Relaxed structures: P63mc MoN(10-10) on P4/mmm MnPt(001)

1 cell of MoN(10-10) on 2 of MnPt(001), with [1-210] along [010]; the film is strained by +0.2% and −1.4% in the plane and +1.0% along its normal. The learned potential PET-MAD placed the film on the substrate, for up to three pairs of terminations. DFT then relaxed up to 6 Å on each side of the interface, with the rest of the substrate held and the rest of the film rigid, and the same atoms of each slab alone.

The interface (16 Mn, 24 Mo, 24 N and 16 Pt atoms), relaxed in r2SCAN+rVV10:
80
Lattice="3.9959 3.9959 0 -3.9959 3.9959 0 0 0 43.2" pbc="T T F"
Pt 0 1.998 7.508
Pt -1.998 3.996 7.508
Pt 1.998 3.996 7.508
Pt 0 5.994 7.508
Mn 0 0 9.332
Mn -1.998 1.998 9.332
Mn 1.998 1.998 9.332
Mn 0 3.996 9.332
Pt 0 1.998 11.157
Pt -1.998 3.996 11.157
Pt 1.998 3.996 11.157
Pt 0 5.994 11.157
Mn 0 0 12.981
Mn -1.998 1.998 12.981
Mn 1.998 1.998 12.981
Mn 0 3.996 12.981
Pt 0 1.998 14.806
Pt -1.998 3.996 14.806
Pt 1.998 3.996 14.806
Pt 0 5.994 14.806
Mn -0.008 0.009 16.606
Mn -1.992 1.992 16.618
Mn 1.985 2.012 16.602
Mn 0.003 3.993 16.619
Pt -2.006 4.011 18.419
Pt -0.014 6.003 18.42
Pt 0.007 1.992 18.47
Pt 2.005 3.99 18.469
Mn -2.049 2.054 20.177
Mn 0.024 3.971 20.226
Mn 3.941 4.047 20.325
Mn -1.981 5.976 20.294
N -2.909 2.918 21.711
N -0.813 4.817 21.741
Mo -0.885 2.705 22.517
Mo 1.298 4.89 22.515
Mo -2.723 4.84 22.739
Mo -0.841 6.727 22.745
N -0.781 0.788 23.421
N 1.138 2.867 23.409
N -1.702 3.708 24.246
N 0.265 5.73 24.234
Mo -3.755 3.804 24.986
Mo -1.801 5.757 24.983
Mo 0.265 3.808 25.173
Mo 2.181 5.741 25.193
N 0.264 1.737 25.933
N 2.293 3.705 25.95
N -0.866 4.864 26.735
N 1.177 6.802 26.743
Mo -0.753 2.823 27.438
Mo 1.167 4.746 27.462
Mo -2.829 4.748 27.704
Mo -0.753 6.82 27.729
N -0.87 0.874 28.444
N 1.158 2.815 28.444
N -1.718 3.702 29.22
N 0.273 5.692 29.253
Mo -3.747 3.772 29.956
Mo -1.806 5.734 29.952
Mo -1.749 1.774 30.224
Mo 0.191 3.735 30.23
N 2.248 3.722 30.947
N 0.265 1.711 30.98
N -0.83 4.799 31.751
N 1.144 6.832 31.751
Mo 1.21 4.814 32.54
Mo -0.836 2.763 32.552
Mo -2.746 4.772 32.69
Mo -0.801 6.723 32.679
N 1.174 2.802 33.401
N 3.201 4.762 33.393
N 0.193 5.776 34.438
N -1.776 3.755 34.47
Mo -3.822 3.825 34.943
Mo -1.848 5.801 34.943
Mo 0.319 3.722 34.973
Mo 2.25 5.655 34.954
N 0.168 1.808 35.704
N 2.207 3.764 35.723

The strained slab of P63mc MoN(10-10) alone (24 Mo and 24 N atoms), relaxed in r2SCAN+rVV10:
48
Lattice="3.9959 3.9959 0 -3.9959 3.9959 0 0 0 26.88" pbc="T T F"
N -2.872 2.878 6.537
N -0.786 4.788 6.562
Mo -0.968 2.824 7.306
Mo 1.18 4.973 7.298
Mo -2.729 4.819 7.375
Mo -0.819 6.73 7.372
N 1.128 2.876 7.791
N -0.785 0.79 7.86
N -1.809 3.811 8.912
N 0.192 5.807 8.906
Mo -1.838 5.844 9.609
Mo 0.158 7.831 9.598
Mo 0.187 3.823 9.697
Mo 2.171 5.817 9.74
N 0.234 1.767 10.536
N 2.236 3.767 10.552
N -2.838 2.837 11.344
N -0.888 4.895 11.322
Mo -0.779 2.859 12.04
Mo 1.14 4.782 12.064
Mo -2.855 4.784 12.305
Mo -0.779 6.856 12.33
N -0.896 0.91 13.046
N 1.131 2.852 13.046
N -1.744 3.738 13.821
N 0.247 5.728 13.854
Mo -3.773 3.808 14.558
Mo -1.832 5.77 14.554
Mo -1.775 1.811 14.825
Mo 0.165 3.771 14.831
N 2.221 3.758 15.549
N 0.239 1.748 15.582
N -0.857 4.835 16.352
N 1.118 6.868 16.353
Mo 1.184 4.851 17.141
Mo -0.863 2.8 17.153
Mo -2.772 4.809 17.291
Mo -0.827 6.76 17.28
N 1.147 2.839 18.003
N 3.175 4.799 17.994
N 0.167 5.812 19.04
N -1.803 3.791 19.071
Mo -3.849 3.861 19.545
Mo -1.874 5.838 19.544
Mo 0.293 3.758 19.574
Mo 2.224 5.691 19.556
N 0.142 1.845 20.306
N 2.18 3.8 20.324

The interface (16 Mn, 24 Mo, 24 N and 16 Pt atoms), relaxed in r2SCAN+rVV10:
80
Lattice="3.9959 3.9959 0 -3.9959 3.9959 0 0 0 43.2" pbc="T T F"
Pt 0 1.998 7.509
Pt -1.998 3.996 7.509
Pt 1.998 3.996 7.509
Pt 0 5.994 7.509
Mn 0 0 9.334
Mn -1.998 1.998 9.334
Mn 1.998 1.998 9.334
Mn 0 3.996 9.334
Pt 0 1.998 11.158
Pt -1.998 3.996 11.158
Pt 1.998 3.996 11.158
Pt 0 5.994 11.158
Mn 0 0 12.982
Mn -1.998 1.998 12.982
Mn 1.998 1.998 12.982
Mn 0 3.996 12.982
Pt 0 1.998 14.807
Pt -1.998 3.996 14.807
Pt 1.998 3.996 14.807
Pt 0 5.994 14.807
Mn -1.988 1.988 16.602
Mn 0.005 3.99 16.606
Mn -1.998 5.993 16.618
Mn 0.002 7.988 16.619
Pt -1.987 3.978 18.421
Pt 0.017 5.981 18.421
Pt -0.003 2.001 18.466
Pt 1.994 3.998 18.467
Mn 3.976 4.012 20.221
Mn -1.943 5.938 20.178
Mn 0.053 3.937 20.32
Mn 1.988 6.002 20.29
N -3.169 3.176 21.737
N -1.076 5.077 21.71
Mo 0.891 1.289 22.509
Mo 2.712 3.11 22.506
Mo -1.262 3.149 22.744
Mo 0.848 5.263 22.733
N -1.131 1.135 23.413
N 0.796 3.206 23.407
N -2.259 4.249 24.236
N -0.288 6.287 24.237
Mo -0.185 4.241 24.969
Mo 1.756 6.177 24.985
Mo -0.189 0.256 25.19
Mo 1.747 2.175 25.172
N -0.286 2.296 25.94
N 1.735 4.243 25.935
N -1.149 5.145 26.709
N -3.149 3.153 26.754
Mo 0.824 1.222 27.446
Mo 2.765 3.184 27.442
Mo -1.173 3.22 27.714
Mo 0.766 5.181 27.72
N 2.845 5.142 28.421
N 0.855 3.15 28.454
N -2.292 4.318 29.227
N -0.264 6.259 29.23
Mo -2.176 2.271 29.942
Mo -0.256 4.194 29.966
Mo 1.821 2.272 30.233
Mo 3.74 4.196 30.208
N -0.236 2.245 30.954
N 1.715 4.299 30.962
N -3.152 3.171 31.739
N -1.16 5.169 31.752
Mo 0.806 1.188 32.549
Mo 2.816 3.21 32.541
Mo -1.221 3.235 32.674
Mo 0.773 5.24 32.683
N -1.19 1.204 33.395
N 0.81 3.198 33.391
N -2.19 4.203 34.44
N -0.22 6.233 34.46
Mo -0.142 4.192 34.932
Mo 1.821 6.156 34.935
Mo -0.248 0.338 34.962
Mo 1.682 2.267 34.958
N -0.21 2.226 35.717
N 1.826 4.179 35.699

The strained slab of P63mc MoN(10-10) alone (24 Mo and 24 N atoms), relaxed in r2SCAN+rVV10:
48
Lattice="3.9959 3.9959 0 -3.9959 3.9959 0 0 0 26.88" pbc="T T F"
N 0.878 7.111 6.538
N -1.207 5.203 6.559
Mo 0.829 1.028 7.301
Mo 2.967 3.166 7.303
Mo -1.182 3.256 7.373
Mo 0.74 5.176 7.373
N 0.871 3.123 7.767
N -1.204 1.204 7.865
N -2.188 4.178 8.91
N -0.188 6.184 8.907
Mo -0.153 4.152 9.607
Mo 1.835 6.151 9.6
Mo -0.175 0.18 9.743
Mo 1.814 2.17 9.692
N -0.231 2.238 10.545
N 1.763 4.215 10.543
N -1.123 5.116 11.304
N 0.857 7.134 11.357
Mo 2.791 3.155 12.049
Mo 0.849 1.192 12.053
Mo -1.148 3.191 12.32
Mo 0.792 5.151 12.326
N 2.87 5.113 13.027
N 0.881 3.121 13.061
N -2.266 4.289 13.834
N -0.239 6.23 13.836
Mo -2.15 2.242 14.548
Mo -0.23 4.165 14.572
Mo 1.846 2.243 14.839
Mo 3.766 4.167 14.814
N -0.211 2.215 15.56
N 1.74 4.269 15.568
N -3.127 3.142 16.345
N -1.134 5.14 16.358
Mo 2.842 3.181 17.147
Mo 0.832 1.159 17.155
Mo -1.196 3.205 17.28
Mo 0.799 5.211 17.289
N -1.165 1.175 18.001
N 0.835 3.169 17.997
N -2.164 4.174 19.046
N -0.195 6.204 19.066
Mo -0.117 4.163 19.538
Mo 1.847 6.127 19.541
Mo -0.222 0.309 19.568
Mo 1.708 2.238 19.564
N -0.184 2.196 20.323
N 1.852 4.15 20.305
